Relaxed structures: I4/mmm NbPd3(001) on I-4 Cu2ZnSnS4(100)

4 cells of NbPd3(001) on 1 of Cu2ZnSnS4(100), with [110] along [010]; the film is strained by −2.1% and −2.3% in the plane and +2.4% along its normal. The learned potential PET-MAD placed the film on the substrate, for up to three pairs of terminations. DFT then relaxed up to 6 Å on each side of the interface, with the rest of the substrate held and the rest of the film rigid, and the same atoms of each slab alone.

The interface (18 Cu, 12 Nb, 36 Pd, 36 S, 9 Sn and 9 Zn atoms), relaxed in r2SCAN+rVV10:
120
Lattice="5.3958 0 0 0 10.7689 0 0 0 50.4" pbc="T T F"
S 1.843 4.797 7.306
S 3.369 6.274 7.41
Sn 2.123 8.341 8.52
Zn 5.387 5.524 8.696
Cu 2.264 3.329 8.896
Cu 0.347 10.395 9.286
S 1.499 1.409 9.829
S 4.068 4.079 9.981
S 4.008 9.297 9.994
S 1.252 6.74 10.204
Cu 2.706 5.37 11.299
Zn 2.773 10.751 11.292
Sn 0.036 2.68 11.384
Cu 5.345 8.118 11.447
S 4.066 6.667 12.651
S 1.294 9.521 12.661
S 4.011 1.289 12.777
S 1.458 4.083 12.76
Cu 0 0 14.056
Cu 2.698 2.692 14.056
Zn 0 5.385 14.056
Sn 2.698 8.077 14.056
S 1.393 1.3 15.327
S 3.968 4.085 15.362
S 4.125 9.469 15.449
S 1.305 6.684 15.484
Zn 2.698 0 16.754
Sn 0 2.692 16.754
Cu 2.698 5.385 16.754
Cu 0 8.077 16.754
S 4.091 6.684 18.025
S 1.428 4.085 18.147
S 1.27 9.469 18.059
S 4.003 1.3 18.182
Cu 0 0 19.452
Cu 2.698 2.692 19.452
Zn 0 5.385 19.452
Sn 2.698 8.077 19.452
S 1.393 1.3 20.723
S 3.968 4.085 20.757
S 4.125 9.469 20.845
S 1.305 6.684 20.88
Zn 2.698 0 22.15
Sn 0 2.692 22.15
Cu 2.698 5.385 22.15
Cu 0 8.077 22.15
S 4.091 6.684 23.421
S 1.428 4.085 23.543
S 1.27 9.469 23.455
S 4.003 1.3 23.578
Cu 0 0 24.848
Cu 2.698 2.692 24.848
Zn 0 5.385 24.848
Sn 2.698 8.077 24.848
S 1.402 1.292 26.096
S 3.949 4.116 26.169
S 4.142 9.461 26.232
S 1.268 6.711 26.273
Sn 5.391 2.682 27.51
Zn 2.629 10.694 27.527
Cu 2.614 5.388 27.571
Cu 0.024 8.082 27.645
S 3.814 6.933 28.829
S 4.118 1.132 28.87
S 1.452 3.961 28.952
S 1.396 9.402 28.984
Zn 0.161 5.721 29.327
Cu 0.079 10.564 30.452
Sn 3.322 8.877 30.619
Cu 3.412 0.99 31.033
S 3.73 3.537 31.452
S 0.79 6.339 31.518
Pd 1.728 10.519 32.577
Pd 5.234 1.967 32.678
Pd 2.413 5.13 32.81
Pd 4.396 7.439 32.754
Nb 4.5 10.146 32.959
Nb 2.341 2.323 33.09
Nb 5.032 4.783 33.109
Nb 1.864 7.814 33.139
Pd 0.762 0.869 35.045
Pd 3.464 0.881 34.979
Pd 0.87 3.573 35.053
Pd 3.564 3.565 35.073
Pd 0.766 6.283 35.064
Pd 3.469 6.271 35.083
Pd 0.625 8.982 35.054
Pd 3.335 8.986 35.073
Pd 2.159 2.229 37.084
Nb 4.863 2.216 37.086
Nb 2.148 4.937 37.106
Pd 4.845 4.916 37.088
Pd 2.068 7.633 37.091
Nb 4.768 7.612 37.102
Nb 2.063 10.325 37.093
Pd 4.752 10.322 37.093
Pd 0.76 0.889 39.121
Pd 3.459 0.889 39.121
Pd 0.761 3.582 39.121
Pd 3.458 3.581 39.121
Pd 0.76 6.274 39.121
Pd 3.459 6.274 39.121
Pd 0.761 8.966 39.121
Pd 3.458 8.966 39.121
Nb 2.111 2.237 41.174
Pd 4.806 2.237 41.167
Pd 2.108 4.93 41.167
Nb 4.809 4.929 41.174
Nb 2.111 7.621 41.174
Pd 4.806 7.622 41.167
Pd 2.108 10.314 41.167
Nb 4.809 10.313 41.174
Pd 0.762 0.891 43.083
Pd 3.459 0.891 43.083
Pd 0.761 3.583 43.083
Pd 3.46 3.584 43.083
Pd 0.762 6.276 43.083
Pd 3.459 6.276 43.083
Pd 0.761 8.968 43.083
Pd 3.46 8.968 43.083

The strained slab of I4/mmm NbPd3(001) alone (12 Nb and 36 Pd atoms), relaxed in r2SCAN+rVV10:
48
Lattice="5.3958 0 0 0 10.7689 0 0 0 24" pbc="T T F"
Pd 4.826 2.261 6.941
Pd 2.128 4.953 6.941
Pd 4.826 7.645 6.941
Pd 2.128 10.337 6.941
Nb 2.132 2.259 6.992
Nb 4.83 4.951 6.992
Nb 2.132 7.643 6.992
Nb 4.83 10.335 6.992
Pd 0.781 0.914 8.985
Pd 3.479 0.914 8.985
Pd 0.781 3.606 8.985
Pd 3.479 3.606 8.985
Pd 0.781 6.298 8.985
Pd 3.479 6.298 8.985
Pd 0.781 8.99 8.985
Pd 3.479 8.99 8.985
Pd 2.13 2.26 11.041
Nb 4.828 2.259 11.05
Nb 2.13 4.952 11.05
Pd 4.827 4.952 11.041
Pd 2.13 7.644 11.041
Nb 4.828 7.644 11.05
Nb 2.13 10.336 11.05
Pd 4.827 10.336 11.041
Pd 0.78 0.913 13.071
Pd 3.479 0.913 13.07
Pd 0.781 3.605 13.07
Pd 3.478 3.605 13.071
Pd 0.78 6.297 13.071
Pd 3.479 6.297 13.07
Pd 0.781 8.99 13.07
Pd 3.478 8.989 13.071
Nb 2.132 2.26 15.123
Pd 4.826 2.261 15.116
Pd 2.128 4.953 15.116
Nb 4.83 4.953 15.123
Nb 2.132 7.645 15.123
Pd 4.826 7.645 15.116
Pd 2.128 10.338 15.116
Nb 4.83 10.337 15.123
Pd 0.782 0.915 17.032
Pd 3.479 0.915 17.033
Pd 0.781 3.607 17.033
Pd 3.48 3.607 17.032
Pd 0.782 6.299 17.032
Pd 3.479 6.299 17.033
Pd 0.781 8.992 17.033
Pd 3.48 8.992 17.032

The interface (18 Cu, 12 Nb, 36 Pd, 36 S, 9 Sn and 9 Zn atoms), relaxed in r2SCAN+rVV10:
120
Lattice="5.3958 0 0 0 10.7689 0 0 0 50.4" pbc="T T F"
S 3.938 6.584 7.321
S 1.429 9.623 7.257
Sn 2.661 8.156 8.57
Zn 5.148 5.97 9.021
Cu 0.255 10.191 8.963
Cu 2.686 2.675 9.788
S 1.24 1.166 10.114
S 4.138 4.163 10.167
S 4.058 9.38 10.245
S 1.423 6.748 10.264
Cu 2.729 5.372 11.541
Cu 0.019 8.05 11.525
Zn 2.709 10.719 11.539
Sn 0.029 2.676 11.63
S 4.102 6.687 12.841
S 1.262 9.462 12.879
S 3.975 1.28 13.004
S 1.463 4.11 12.975
Cu 0 0 14.268
Cu 2.698 2.692 14.268
Zn 0 5.385 14.268
Sn 2.698 8.077 14.268
S 1.393 1.3 15.538
S 3.968 4.085 15.573
S 1.305 6.684 15.695
S 4.125 9.469 15.66
Zn 2.698 0 16.965
Sn 0 2.692 16.965
Cu 2.698 5.385 16.965
Cu 0 8.077 16.965
S 4.091 6.684 18.236
S 1.27 9.469 18.27
S 4.003 1.3 18.393
S 1.428 4.085 18.358
Cu 0 0 19.663
Cu 2.698 2.692 19.663
Zn 0 5.385 19.663
Sn 2.698 8.077 19.663
S 1.393 1.3 20.934
S 3.968 4.085 20.968
S 1.305 6.684 21.091
S 4.125 9.469 21.056
Zn 2.698 0 22.361
Sn 0 2.692 22.361
Cu 2.698 5.385 22.361
Cu 0 8.077 22.361
S 4.091 6.684 23.632
S 1.27 9.469 23.666
S 4.003 1.3 23.789
S 1.428 4.085 23.754
Cu 0 0 25.059
Cu 2.698 2.692 25.059
Zn 0 5.385 25.059
Sn 2.698 8.077 25.059
S 1.351 1.357 26.291
S 3.943 4.1 26.407
S 4.178 9.461 26.432
S 1.314 6.633 26.471
Zn 2.726 0.107 27.639
Sn 0.061 2.778 27.796
Cu 5.36 7.973 27.767
Cu 2.566 5.311 27.864
S 1.562 9.293 28.793
S 4.029 6.619 29.024
S 3.949 1.421 29.202
S 1.41 4.029 29.392
Cu 5.304 10.473 29.699
Sn 3.474 8.647 30.403
Zn 4.903 5.086 30.552
Cu 3.182 3.014 30.919
S 0.944 7.504 31.299
S 0.97 0.285 31.582
Pd 1.924 4.295 32.766
Pd 4.941 6.388 32.808
Nb 5.239 9.201 32.824
Pd 2.695 9.775 32.836
Pd 4.61 1.227 32.921
Nb 4.688 3.831 33.095
Nb 2.352 6.974 33.108
Nb 2.062 1.619 33.202
Pd 3.592 5.403 35.016
Pd 3.718 8.132 35.048
Pd 0.867 0.031 35.05
Pd 0.805 2.757 35.143
Pd 0.901 5.444 35.097
Pd 0.994 8.14 35.07
Pd 3.569 0.057 35.187
Pd 3.511 2.751 35.176
Pd 2.182 1.398 37.145
Pd 4.904 4.114 37.143
Pd 2.285 6.794 37.108
Nb 4.974 6.785 37.109
Nb 2.27 9.485 37.107
Pd 4.973 9.461 37.133
Nb 4.901 1.377 37.152
Nb 2.199 4.122 37.154
Pd 0.884 0.057 39.163
Pd 3.583 0.058 39.162
Pd 3.582 2.75 39.163
Pd 0.885 2.75 39.162
Pd 0.884 5.442 39.163
Pd 3.583 5.442 39.162
Pd 0.885 8.134 39.162
Pd 3.582 8.134 39.163
Nb 2.236 1.405 41.215
Pd 4.93 1.406 41.208
Pd 2.232 4.098 41.208
Nb 4.933 4.097 41.215
Nb 2.236 6.79 41.215
Pd 4.93 6.79 41.208
Pd 2.232 9.482 41.208
Nb 4.933 9.482 41.215
Pd 0.886 0.06 43.124
Pd 3.583 0.06 43.125
Pd 0.885 2.752 43.125
Pd 3.584 2.752 43.124
Pd 0.886 5.444 43.124
Pd 3.583 5.444 43.125
Pd 0.885 8.136 43.125
Pd 3.584 8.136 43.124

The interface (18 Cu, 12 Nb, 36 Pd, 36 S, 9 Sn and 9 Zn atoms), relaxed in r2SCAN+rVV10:
120
Lattice="5.3958 0 0 0 10.7689 0 0 0 50.4" pbc="T T F"
S 1.843 4.797 7.508
S 3.369 6.274 7.612
Sn 2.123 8.341 8.723
Zn 5.387 5.524 8.898
Cu 2.264 3.329 9.098
Cu 0.347 10.395 9.488
S 1.499 1.409 10.031
S 4.068 4.079 10.184
S 4.008 9.297 10.196
S 1.252 6.74 10.406
Cu 2.706 5.37 11.501
Zn 2.773 10.751 11.494
Sn 0.036 2.68 11.586
Cu 5.345 8.118 11.649
S 4.066 6.667 12.853
S 1.294 9.521 12.863
S 4.011 1.289 12.979
S 1.458 4.083 12.962
Cu 0 0 14.259
Cu 2.698 2.692 14.259
Zn 0 5.385 14.259
Sn 2.698 8.077 14.259
S 1.393 1.3 15.529
S 3.968 4.085 15.564
S 1.305 6.684 15.686
S 4.125 9.469 15.651
Zn 2.698 0 16.956
Sn 0 2.692 16.956
Cu 2.698 5.385 16.956
Cu 0 8.077 16.956
S 4.091 6.684 18.227
S 1.428 4.085 18.349
S 1.27 9.469 18.262
S 4.003 1.3 18.384
Cu 0 0 19.654
Cu 2.698 2.692 19.654
Zn 0 5.385 19.654
Sn 2.698 8.077 19.654
S 1.393 1.3 20.925
S 3.968 4.085 20.959
S 4.125 9.469 21.047
S 1.305 6.684 21.082
Zn 2.698 0 22.352
Sn 0 2.692 22.352
Cu 2.698 5.385 22.352
Cu 0 8.077 22.352
S 4.091 6.684 23.623
S 1.428 4.085 23.745
S 1.27 9.469 23.657
S 4.003 1.3 23.78
Cu 0 0 25.05
Cu 2.698 2.692 25.05
Zn 0 5.385 25.05
Sn 2.698 8.077 25.05
S 1.447 1.252 26.26
S 3.916 4.12 26.341
S 4.161 9.446 26.446
S 1.23 6.773 26.493
Sn 5.32 2.577 27.581
Cu 2.614 5.438 27.709
Zn 2.678 10.69 27.731
Cu 0.065 8.202 27.991
S 1.335 3.978 28.959
S 3.903 6.838 28.996
S 4.161 1.126 29.14
S 1.44 9.559 29.278
Cu 2.477 2.361 30.008
Zn 5.072 5.217 29.984
Cu 0.733 0.496 30.679
Sn 3.596 8.851 30.674
S 3.834 3.638 31.324
S 1.164 6.45 31.355
Pd 5.156 2.23 32.712
Pd 2.326 10.356 32.71
Pd 2.429 2.25 32.756
Pd 2.467 4.986 32.837
Pd 2.424 7.684 32.837
Pd 5.111 7.651 32.817
Pd 5.026 10.32 32.771
Pd 5.176 4.963 32.863
Pd 1.038 0.932 34.674
Nb 3.747 0.907 34.727
Pd 3.791 3.605 34.745
Pd 3.741 8.996 34.745
Nb 1.097 3.576 34.809
Pd 1.09 6.302 34.792
Nb 3.788 6.315 34.85
Nb 1.05 9.042 34.794
Pd 2.422 2.258 36.806
Pd 5.12 2.258 36.804
Pd 2.429 4.949 36.824
Pd 5.128 4.951 36.821
Pd 2.418 7.656 36.828
Pd 5.119 7.656 36.825
Pd 5.105 10.35 36.808
Pd 2.406 10.354 36.803
Nb 1.07 0.92 38.835
Nb 3.768 3.612 38.835
Nb 1.07 6.304 38.835
Nb 3.768 8.996 38.835
Pd 3.769 0.921 38.88
Pd 1.071 3.613 38.88
Pd 3.769 6.306 38.88
Pd 1.071 8.998 38.88
Pd 2.42 2.266 40.918
Pd 5.118 2.267 40.916
Pd 2.421 4.959 40.916
Pd 5.118 4.958 40.918
Pd 2.42 7.651 40.918
Pd 5.118 7.651 40.916
Pd 2.421 10.344 40.916
Pd 5.118 10.343 40.918
Pd 1.068 0.924 42.933
Nb 3.773 0.921 42.909
Nb 1.075 3.613 42.909
Pd 3.766 3.616 42.933
Pd 1.068 6.308 42.933
Nb 3.773 6.306 42.909
Nb 1.075 8.998 42.909
Pd 3.766 9.001 42.933

The strained slab of I4/mmm NbPd3(001) alone (12 Nb and 36 Pd atoms), relaxed in r2SCAN+rVV10:
48
Lattice="5.3958 0 0 0 10.7689 0 0 0 24" pbc="T T F"
Pd 2.423 2.277 6.957
Pd 5.121 2.277 6.957
Pd 2.423 4.969 6.957
Pd 5.121 4.969 6.957
Pd 2.423 7.662 6.957
Pd 5.121 7.662 6.957
Pd 2.423 10.354 6.957
Pd 5.121 10.354 6.957
Pd 1.074 0.931 8.863
Nb 3.772 0.931 8.876
Nb 1.074 3.623 8.876
Pd 3.772 3.623 8.863
Pd 1.074 6.316 8.863
Nb 3.772 6.315 8.876
Nb 1.074 9.008 8.876
Pd 3.772 9.008 8.863
Pd 2.423 2.277 10.934
Pd 5.121 2.277 10.933
Pd 2.423 4.969 10.933
Pd 5.121 4.969 10.934
Pd 2.423 7.661 10.934
Pd 5.121 7.661 10.933
Pd 2.423 10.354 10.933
Pd 5.121 10.353 10.934
Nb 1.073 0.93 12.935
Nb 3.771 3.622 12.935
Nb 1.073 6.314 12.935
Nb 3.771 9.006 12.935
Pd 3.773 0.931 12.98
Pd 1.075 3.623 12.98
Pd 3.773 6.315 12.98
Pd 1.075 9.008 12.98
Pd 2.423 2.276 15.018
Pd 5.122 2.277 15.017
Pd 2.424 4.969 15.017
Pd 5.121 4.968 15.018
Pd 2.423 7.661 15.018
Pd 5.122 7.661 15.017
Pd 2.424 10.354 15.017
Pd 5.121 10.353 15.018
Pd 1.071 0.934 17.033
Nb 3.776 0.931 17.009
Nb 1.078 3.623 17.009
Pd 3.769 3.626 17.033
Pd 1.071 6.318 17.033
Nb 3.776 6.315 17.009
Nb 1.078 9.008 17.009
Pd 3.769 9.01 17.033
